Relaxed surfaces of SbSe2 (C2/m)

Miller indices refer to the conventional cell with roughly a = 16.4 Å, b = 4.1 Å, c = 12.8 Å, beta = 124.9°. A slab's termination, or an adsorbate's site, needn't be the most stable one. Unless it was free, the lattice is the bulk crystal's, which may come from another functional.

A (001) slab (8 Sb and 16 Se atoms), relaxed in r2SCAN+rVV10 with the first 12 atoms held:
24
Lattice="4.0597 0 0 -2.0299 8.1596 0 0 0 32.2261" pbc="T T F"
Se 0 7.216 12.146
Sb 0 0.992 12.814
Se 2.03 4.571 13.091
Se 2.03 2.482 14.201
Sb 0 6.06 14.478
Se 2.03 7.996 15.145
Se 0 3.295 17.081
Sb 2.03 1.424 17.861
Se 2.03 6.057 17.968
Se 2.03 8.048 19.264
Sb 0 4.521 19.371
Se 2.03 2.65 20.152
Se 2.014 4.451 7.089
Se -0.011 7.338 7.94
Sb -0.017 2.623 7.986
Sb 2.015 5.797 9.309
Se 2.007 1.071 9.386
Se -0.017 3.923 10.194
Se 2.057 6.241 22.139
Se 0.017 3.449 23.011
Sb 0.028 8.144 23.006
Se 0.033 1.511 24.388
Sb 2.055 4.963 24.378
Se 0.027 6.836 25.227

A (311) slab (20 Sb and 40 Se atoms), relaxed in r2SCAN+rVV10 with the first 24 atoms held:
60
Lattice="10.1814 0 0 3.2237 12.4354 0 0 0 27.7747" pbc="T T F"
Sb 11.446 11.484 12.056
Se 5.909 8.442 12.342
Se 5.346 12.014 12.301
Sb 8.622 7.513 12.404
Se 4.867 2.452 12.704
Se 11.066 5.966 12.681
Se 8.68 11.232 12.832
Se 2.481 7.718 12.854
Sb 4.926 6.17 13.132
Se 8.201 1.67 13.235
Se 7.639 5.241 13.194
Sb 2.102 2.2 13.479
Sb 5.794 1.003 14.657
Se 9.876 1.533 14.901
Se 3.48 10.397 14.942
Sb 6.193 9.468 15.005
Se 2.439 4.407 15.304
Se 8.638 7.92 15.282
Se 3.028 0.751 15.433
Se 10.234 9.673 15.455
Sb 2.498 8.125 15.732
Se 5.773 3.625 15.836
Se 5.211 7.196 15.795
Sb 9.855 4.154 16.08
Se 10.814 4.841 7.094
Sb 3.601 3.612 7.383
Se 12.894 11.034 7.37
Se 5.782 2.118 7.474
Se 7.179 4.025 7.593
Se 2.298 1.465 7.753
Sb 10.041 2.53 7.868
Se 6.172 10.386 7.907
Sb 10.418 10.863 8.369
Sb 3.98 9.852 9.25
Sb 10.992 5.691 9.716
Se 8.398 6.6 9.682
Se 7.655 10.108 9.715
Se 3.452 4.055 9.987
Se 7.327 0.502 10.055
Se 4.908 5.926 10.213
Se 11.136 9.287 10.24
Sb 7.225 4.348 10.278
Se 10.098 3.327 10.422
Se 3.749 12.188 10.559
Sb 4.447 0.154 10.832
Sb 3.447 3.083 17.301
Sb 3.602 11.323 17.473
Se 7.385 3.401 17.567
Se 11.287 12.367 17.631
Se 6.322 9.843 17.777
Se 10.145 6.367 17.853
Se 7.837 11.665 17.854
Se 10.758 2.731 18.113
Sb 10.041 10.202 18.066
Se 2.788 9.068 18.344
Se 3.495 5.507 18.459
Sb 7.107 5.704 18.908
Sb 10.868 4.841 19.758
Se 4.976 4.886 20.19
Se 8.44 4.651 20.801

A (11-5) slab (24 Sb and 48 Se atoms), relaxed in r2SCAN+rVV10 with the first 31 atoms held:
72
Lattice="8.4083 0 0 3.3357 20.5587 0 0 0 27.5637" pbc="T T F"
Se 7.117 17.162 11.144
Se 10.288 18.731 11.29
Sb 5.952 0.9 11.387
Se 4.858 10.769 11.386
Se 5.906 6.342 12.562
Sb 4.812 16.21 12.561
Se 3.812 18.938 12.658
Se 6.982 20.507 12.804
Sb 1.943 5.24 12.855
Se 1.801 10.06 12.856
Se 7.983 3.602 12.997
Sb 7.841 8.422 12.998
Se 6.137 13.713 13.049
Se 9.308 15.283 13.195
Se 3.878 7.32 13.29
Sb 8.307 18.01 13.292
Se 4.926 2.893 14.467
Sb 3.832 12.762 14.466
Se 2.832 15.489 14.563
Se 6.002 17.059 14.709
Sb 0.963 1.791 14.76
Se 9.23 6.611 14.761
Se 7.002 0.153 14.902
Sb 6.861 4.974 14.903
Se 5.157 10.265 14.954
Se 8.328 11.834 15.1
Se 2.898 3.872 15.195
Sb 7.327 14.562 15.197
Sb 2.852 9.313 16.371
Se 7.281 20.003 16.372
Se 10.26 12.041 16.467
Se 2.637 14.096 7.221
Se 5.679 3.639 7.433
Sb 4.867 15.479 7.489
Se 7.939 13.213 8.628
Sb 3.62 2.466 8.73
Se 3.708 17.089 9.037
Se 4.792 0.148 9.137
Se 10.005 10.522 9.12
Sb 3.888 11.98 9.184
Sb 9.976 15.266 9.308
Se 8.064 1.81 9.411
Se 5.981 14.207 9.527
Sb 6.845 4.173 9.632
Se 6.839 9.82 10.483
Sb 5.696 19.569 10.754
Se 1.517 1.835 10.888
Se 4.621 3.461 10.927
Se 2.796 13.584 10.943
Se 8.963 7.111 11.023
Sb 2.88 8.543 11.033
Sb 8.75 11.738 11.06
Se 8.242 3.221 16.611
Se 5.045 13.679 16.551
Se 4.13 6.869 16.713
Sb 6.002 1.419 16.9
Se 7.348 8.409 16.872
Se 9.481 17.189 16.975
Se 2.021 0.636 17.104
Sb 3.335 18.777 17.09
Sb 6.278 10.961 17.168
Se 9.219 8.675 18.317
Se 6.212 16.6 18.276
Sb 1.475 6.046 18.476
Se 4.024 10.236 18.474
Sb 7.958 18.511 18.513
Se 10.617 20.446 18.688
Se 6.312 4.839 18.769
Sb 5.199 7.232 19.008
Se 4.415 17.754 19.26
Se 8.098 5.316 20.225
Se 3.057 6.481 20.397
